Relaxed crystal structures

PtB (R-3m), relaxed in PBEsol:
{"group": "R-3m", "cell": {"a": 3.053, "c": 16.977}, "sites": [["Pt", "6c", 0, 0, 0.2357], ["B", "6c", 0, 0, 0.3616]]}
